Relaxed structures from a DFT study of one Ir atom on free-standing monolayer 1H-MoS2 with one S vacancy in the upper face

They can include metastable forms and reference structures, such as a clean host or a free molecule. Learned potentials proposed many of the starting structures, and made any amorphous part.

A slab (IrMo27S53, net moment 3 μB), relaxed in r2SCAN+rVV10:
81
Lattice="14.2758 8.2421 0 -14.2758 8.2421 0 0 0 17" pbc="T T F"
S 1.444 3.317 6.716
S -10.685 7.841 6.717
S 0.028 0.022 6.999
S 4.772 2.759 6.952
S 3.172 5.646 7.032
S -7.804 8.174 7.032
Ir 2.194 1.271 7.128
S -1.66 2.797 7.051
S -6.321 5.461 7.142
S 6.344 5.52 7.077
S 9.511 5.496 7.101
S -0.088 5.619 7.118
S -4.736 8.234 7.144
S 7.918 8.245 7.129
S 11.063 8.246 7.053
S 1.565 8.287 7.142
S 4.759 8.273 7.144
S -6.327 10.983 7.077
S -3.18 10.984 7.129
S -0.019 10.973 7.14
S 9.489 10.988 7.14
S 4.819 13.605 7.118
S -1.607 13.707 7.053
S 1.589 13.654 7.051
S -3.201 5.518 7.15
S -1.612 8.273 7.162
S 3.174 10.96 7.15
S 6.355 10.959 7.162
Mo 3.09 3.743 8.446
Mo -9.493 9.054 8.447
Mo -1.588 0.957 8.54
Mo 0.031 14.637 8.539
Mo -0.07 3.719 8.598
Mo 6.322 3.655 8.579
Mo 11.123 6.426 8.627
Mo 3.182 14.57 8.598
Mo -3.197 3.666 8.681
Mo -7.916 6.387 8.661
Mo -4.771 6.411 8.713
Mo -1.628 6.448 8.717
Mo 1.569 6.442 8.661
Mo 4.75 6.414 8.653
Mo 7.925 6.403 8.662
Mo 6.351 9.14 8.714
Mo 9.518 9.148 8.672
Mo -6.35 9.156 8.653
Mo -3.188 9.18 8.714
Mo -0.019 9.169 8.716
Mo 3.162 9.154 8.714
Mo -4.772 11.911 8.662
Mo -1.598 11.918 8.672
Mo 1.573 11.889 8.681
Mo 4.766 11.857 8.717
Mo 7.927 11.89 8.716
Mo 1.141 0.663 9.035
S 4.647 2.688 9.995
S 1.523 2.755 10.139
S -11.132 8.19 10.139
S -1.564 2.704 10.176
S 3.154 5.433 10.152
S 6.324 5.444 10.187
S -0.018 5.494 10.216
S 9.535 5.51 10.201
S 7.953 8.208 10.246
S -7.998 8.264 10.152
S 11.202 8.252 10.173
S -6.404 11.004 10.187
S -3.194 11.033 10.246
S 4.745 13.728 10.216
S -1.532 13.824 10.173
S 1.555 13.784 10.176
S -6.365 5.496 10.262
S -3.192 5.482 10.27
S 1.573 8.231 10.262
S 4.754 8.207 10.253
S -4.795 8.263 10.253
S -1.611 8.268 10.284
S -0.024 11.015 10.252
S 3.148 10.986 10.27
S 6.351 10.962 10.284
S 9.523 10.963 10.252

A slab (IrMo27S53, net moment 3 μB), relaxed in r2SCAN+rVV10:
81
Lattice="14.2758 8.2421 0 -14.2758 8.2421 0 0 0 17" pbc="T T F"
S -2.152 13.575 6.717
S 2.14 13.574 6.716
S -3.305 10.913 7.032
S 3.293 10.913 7.032
S -0.006 10.971 6.953
S -0.006 16.449 6.998
S -4.773 2.772 7.139
S -1.612 2.78 7.053
S 1.6 2.78 7.053
S 4.761 2.772 7.139
S -9.375 5.508 7.118
S -3.183 5.504 7.129
S -0.006 5.5 7.1
S 3.171 5.504 7.129
S 9.363 5.508 7.118
S -4.787 8.227 7.143
S -1.611 8.23 7.077
S 1.599 8.23 7.077
S 4.775 8.227 7.143
S -11.033 8.281 7.051
S -7.907 8.255 7.15
S 7.895 8.255 7.15
S 11.021 8.281 7.051
S -6.396 10.985 7.142
S 6.384 10.985 7.142
Ir -0.006 13.954 7.124
S -6.315 5.501 7.162
S 6.303 5.501 7.162
Mo -1.698 11.936 8.447
Mo 1.686 11.936 8.447
Mo -12.663 9.139 8.539
Mo 12.651 9.139 8.539
Mo -0.006 3.638 8.627
Mo -11.03 6.443 8.598
Mo 11.017 6.443 8.598
Mo -0.006 9.181 8.579
Mo -6.335 3.674 8.716
Mo -3.165 3.667 8.672
Mo 3.153 3.667 8.672
Mo 6.323 3.674 8.716
Mo -7.888 6.428 8.717
Mo -4.742 6.413 8.714
Mo -1.585 6.419 8.661
Mo 1.573 6.419 8.661
Mo 4.73 6.413 8.714
Mo 7.875 6.428 8.717
Mo -9.512 9.177 8.68
Mo -6.348 9.169 8.713
Mo -3.182 9.163 8.653
Mo 3.17 9.163 8.653
Mo 6.336 9.169 8.713
Mo 9.5 9.177 8.68
Mo -4.796 11.904 8.661
Mo 4.784 11.904 8.661
Mo -0.006 15.165 9.034
S -0.006 11.116 9.995
S -1.626 13.788 10.138
S 1.614 13.788 10.138
S -1.548 2.657 10.173
S 1.536 2.657 10.173
S -9.519 5.51 10.216
S -3.134 5.492 10.246
S -0.006 5.471 10.201
S 3.122 5.492 10.246
S 9.507 5.51 10.216
S -11.162 8.245 10.176
S 11.15 8.245 10.176
S -1.555 8.286 10.187
S 1.542 8.285 10.187
S -3.13 11.036 10.152
S 3.118 11.036 10.152
S -4.735 2.755 10.252
S 4.723 2.755 10.252
S -6.321 5.503 10.284
S 6.308 5.503 10.284
S -7.942 8.265 10.27
S -4.732 8.263 10.253
S 4.72 8.263 10.253
S 7.93 8.265 10.27
S -6.344 11.006 10.261
S 6.332 11.006 10.261
